Relaxed structures: R-3m NaHoS2(10-14) on P42/mnm SnO2(100)

3 cells of NaHoS2(10-14) on 6 of SnO2(100), with [20-2-1] along [01-2]; the film is strained by +1.3% and −4.0% in the plane and +0.8% along its normal. The learned potential PET-MAD placed the film on the substrate, for up to three pairs of terminations. DFT then relaxed up to 6 Å on each side of the interface, with the rest of the substrate held and the rest of the film rigid, and the same atoms of each slab alone.

The interface (21 Ho, 21 Na, 96 O, 42 S and 48 Sn atoms), relaxed in r2SCAN+rVV10:
228
Lattice="6.4097 4.7519 0 -6.4097 9.5039 0 0 0 51.2" pbc="T T F"
O -0.001 1.725 6.516
O -3.206 6.477 6.516
O -0.001 6.477 6.516
O 3.204 6.477 6.516
O -3.206 11.229 6.516
O -0.001 11.229 6.516
Sn 1.601 2.321 7.551
Sn -1.603 7.073 7.551
Sn 1.601 7.073 7.551
Sn 4.806 7.073 7.551
Sn -1.603 11.825 7.551
Sn 1.601 11.825 7.551
O 0 3.425 8.41
O 3.205 3.425 8.41
O -3.205 8.177 8.41
O 0 8.177 8.41
O 3.205 8.177 8.41
O 0 12.929 8.41
O -1.604 5.725 9.068
O 1.601 5.725 9.068
O 4.806 5.725 9.068
O -4.809 10.477 9.068
O -1.604 10.477 9.068
O 1.601 10.477 9.068
Sn -0.001 0.005 9.952
Sn -3.206 4.757 9.952
Sn -0.001 4.757 9.952
Sn 3.203 4.757 9.952
Sn -3.206 9.509 9.952
Sn -0.001 9.509 9.952
O -1.604 3.822 10.86
O 1.601 3.822 10.86
O 4.806 3.822 10.86
O -4.809 8.574 10.86
O -1.604 8.574 10.86
O 1.601 8.574 10.86
O 0 1.451 11.411
O -3.205 6.203 11.411
O 0 6.203 11.411
O 3.205 6.203 11.411
O -3.205 10.955 11.411
O 0 10.955 11.411
Sn -1.602 2.376 12.324
Sn 1.602 2.376 12.324
Sn -4.807 7.128 12.324
Sn -1.602 7.128 12.324
Sn 1.602 7.128 12.324
Sn -1.602 11.88 12.324
O 0 3.3 13.248
O 3.205 3.3 13.248
O -3.205 8.052 13.248
O 0 8.052 13.248
O 3.205 8.052 13.248
O 0 12.803 13.248
O -1.602 5.676 13.777
O 1.602 5.676 13.777
O 4.807 5.676 13.777
O -4.807 10.427 13.777
O -1.602 10.427 13.777
O 1.602 10.427 13.777
Sn 0 0 14.7
Sn -3.205 4.752 14.7
Sn 0 4.752 14.7
Sn 3.205 4.752 14.7
Sn -3.205 9.504 14.7
Sn 0 9.504 14.7
O -1.602 3.828 15.624
O 1.602 3.828 15.624
O 4.807 3.828 15.624
O -4.807 8.58 15.624
O -1.602 8.58 15.624
O 1.602 8.58 15.624
O 0 1.452 16.153
O -3.205 6.204 16.153
O 0 6.204 16.153
O 3.205 6.204 16.153
O -3.205 10.956 16.153
O 0 10.956 16.153
Sn -1.602 2.376 17.076
Sn 1.602 2.376 17.076
Sn -4.807 7.128 17.076
Sn -1.602 7.128 17.076
Sn 1.602 7.128 17.076
Sn -1.602 11.88 17.076
O 0 3.3 18
O 3.205 3.3 18
O -3.205 8.052 18
O 0 8.052 18
O 3.205 8.052 18
O 0 12.803 18
O -1.602 5.676 18.529
O 1.602 5.676 18.529
O 4.807 5.676 18.529
O -4.807 10.427 18.529
O -1.602 10.427 18.529
O 1.602 10.427 18.529
Sn 0 0 19.452
Sn -3.205 4.752 19.452
Sn 0 4.752 19.452
Sn 3.205 4.752 19.452
Sn -3.205 9.504 19.452
Sn 0 9.504 19.452
O -1.596 3.796 20.336
O 1.601 3.835 20.345
O -4.79 8.548 20.321
O 4.794 3.836 20.374
O -1.603 8.583 20.388
O 1.595 8.576 20.387
O -3.128 6.167 20.942
O 3.165 6.19 20.923
O -0.043 10.935 20.889
O -3.196 10.986 20.891
O 0.016 1.397 20.968
O -0.008 6.181 20.98
Sn 1.613 11.811 21.726
Sn 1.643 2.45 21.802
Sn 4.777 7.112 21.787
Sn 1.579 7.121 21.908
Sn -1.559 7.2 21.897
Sn -1.62 11.889 21.852
O 0.048 12.855 22.545
O -0.012 3.336 22.642
O -3.25 8.06 22.698
O 3.193 8.126 22.667
O 3.222 3.394 22.794
O 0.035 8.15 22.842
O 1.567 10.528 23.288
O -4.7 10.566 23.256
O -1.559 5.808 23.446
O 4.745 5.849 23.393
O -1.656 10.548 23.411
O 1.62 5.778 23.493
Sn 0.033 0.088 23.846
Sn -3.183 4.757 24.105
Sn -0.01 4.607 24.188
Sn -3.215 9.369 24.212
Sn -0.044 9.637 24.432
Sn 3.247 4.61 24.514
O 5.16 3.878 24.998
O -1.678 3.741 25.067
O -1.65 8.526 25.087
O 1.473 3.865 25.238
O -4.963 8.989 25.176
O 1.777 9.269 25.423
S -0.593 10.85 26.707
Ho -0.051 13.54 27.018
S 3.636 4.802 27.096
Ho 4.183 7.443 27.227
Na -1.226 7.969 27.359
S 0.337 1.939 27.455
Na 0.958 4.8 27.542
S -1.853 5.287 27.617
Ho 1.883 10.202 27.571
Na -3.332 11.163 27.574
S 1.518 7.565 27.651
S -3.936 8.129 27.665
S -0.262 13.484 29.911
S 4.109 7.235 30.049
Ho 0.254 1.902 30.198
Na 3.491 4.406 30.279
Ho -1.847 5.134 30.303
Na 1.364 7.463 30.35
Ho -4.041 8.257 30.276
S 1.89 10.327 30.257
S 0.769 4.585 30.386
S -1.389 7.812 30.411
Na -0.802 10.659 30.387
S -3.509 10.957 30.364
S 0.262 1.96 33.014
S -1.875 5.128 33.014
S -4.011 8.296 33.014
Ho 0.756 4.636 33.103
Na 3.962 7.011 33.102
Ho -1.38 7.804 33.103
Na 1.826 10.179 33.102
Ho -3.517 10.972 33.103
Na -0.311 13.347 33.102
S 3.39 4.142 33.19
S 1.254 7.31 33.19
S -0.883 10.478 33.19
S 0.754 4.701 35.836
S -1.383 7.869 35.836
S -3.519 11.037 35.836
Na 0.181 1.832 35.923
Ho 3.385 4.209 35.925
Na -1.955 5 35.923
Ho 1.248 7.377 35.925
Na -4.092 8.168 35.923
Ho -0.888 10.545 35.925
S 3.882 6.882 36.012
S 1.746 10.05 36.012
S -0.391 13.218 36.012
S 3.382 4.273 38.658
Na 0.673 4.572 38.745
Ho 3.877 6.95 38.747
S 1.246 7.441 38.658
Na -1.463 7.74 38.745
Ho 1.74 10.118 38.747
S -0.891 10.609 38.658
Na -3.6 10.908 38.745
Ho -0.396 13.286 38.747
S 0.101 1.703 38.834
S -2.035 4.871 38.834
S -4.172 8.039 38.834
S 3.898 6.977 41.501
S 1.762 10.145 41.501
S -0.375 13.313 41.501
Ho 0.107 1.734 41.602
Na 3.342 4.131 41.613
S 0.626 4.433 41.612
Ho -2.03 4.902 41.602
Na 1.206 7.299 41.613
S -1.511 7.601 41.612
Ho -4.167 8.07 41.602
Na -0.931 10.467 41.613
S -3.647 10.769 41.612
S 0.199 1.829 44.342
Ho 0.727 4.53 44.266
S -1.937 4.997 44.342
Ho -1.41 7.698 44.266
S -4.074 8.165 44.342
Ho -3.546 10.866 44.266
Na 3.836 6.827 44.429
Na 1.7 9.996 44.429
Na -0.437 13.164 44.429
S 3.268 3.971 44.578
S 1.132 7.139 44.578
S -1.005 10.307 44.578

The strained slab of R-3m NaHoS2(10-14) alone (21 Ho, 21 Na and 42 S atoms), relaxed in r2SCAN+rVV10:
84
Lattice="6.4097 4.7519 0 -6.4097 9.5039 0 0 0 30.72" pbc="T T F"
S 3.553 4.505 6.738
S 1.416 7.673 6.739
S -0.72 10.841 6.739
Na 0.829 4.812 6.856
Na -1.306 7.986 6.861
Na -3.443 11.154 6.857
S 0.186 1.874 6.965
S -1.95 5.041 6.965
S -4.087 8.209 6.965
Ho 3.946 7.103 7.059
Ho 1.81 10.271 7.058
Ho -0.326 13.438 7.058
Ho 0.282 1.973 9.696
Na 3.453 4.322 9.677
Ho -1.855 5.14 9.696
S 4.044 7.199 9.681
Na 1.316 7.489 9.675
Ho -3.992 8.308 9.696
S 1.908 10.367 9.681
Na -0.82 10.657 9.676
S -0.229 13.536 9.681
S 0.752 4.635 9.798
S -1.385 7.803 9.799
S -3.522 10.971 9.799
S 0.282 1.999 12.448
S -1.855 5.167 12.448
S -3.991 8.334 12.448
Ho 0.776 4.675 12.537
Na 3.983 7.05 12.536
Ho -1.36 7.843 12.537
Na 1.846 10.217 12.536
Ho -3.497 11.011 12.537
Na -0.291 13.386 12.536
S 3.41 4.18 12.625
S 1.274 7.348 12.625
S -0.863 10.516 12.625
S 0.774 4.739 15.27
S -1.363 7.907 15.27
S -3.499 11.075 15.27
Na 0.202 1.87 15.358
Ho 3.405 4.248 15.359
Na -1.935 5.038 15.358
S 3.902 6.921 15.447
Ho 1.268 7.416 15.359
Na -4.072 8.206 15.358
S 1.766 10.089 15.447
Ho -0.868 10.584 15.359
S -0.371 13.257 15.447
S 3.402 4.312 18.092
S 1.266 7.48 18.092
S -0.871 10.648 18.092
Na 0.693 4.611 18.18
Ho 3.897 6.988 18.181
Na -1.443 7.779 18.18
Ho 1.76 10.156 18.181
Na -3.58 10.947 18.18
Ho -0.376 13.324 18.181
S 0.122 1.742 18.269
S -2.015 4.91 18.269
S -4.152 8.078 18.269
S 3.918 7.016 20.935
S 1.782 10.184 20.935
S -0.355 13.352 20.935
Ho 0.127 1.773 21.037
Na 3.362 4.17 21.047
S 0.646 4.472 21.046
Ho -2.01 4.941 21.037
Na 1.226 7.338 21.047
S -1.49 7.64 21.046
Ho -4.146 8.109 21.037
Na -0.911 10.505 21.047
S -3.627 10.808 21.046
Ho 0.747 4.569 23.7
Ho -1.389 7.737 23.7
Ho -3.526 10.905 23.7
S 0.219 1.868 23.777
S -1.917 5.036 23.777
S -4.054 8.204 23.777
Na 3.856 6.866 23.863
Na 1.72 10.034 23.863
Na -0.417 13.202 23.863
S 3.288 4.009 24.013
S 1.152 7.177 24.013
S -0.985 10.345 24.013
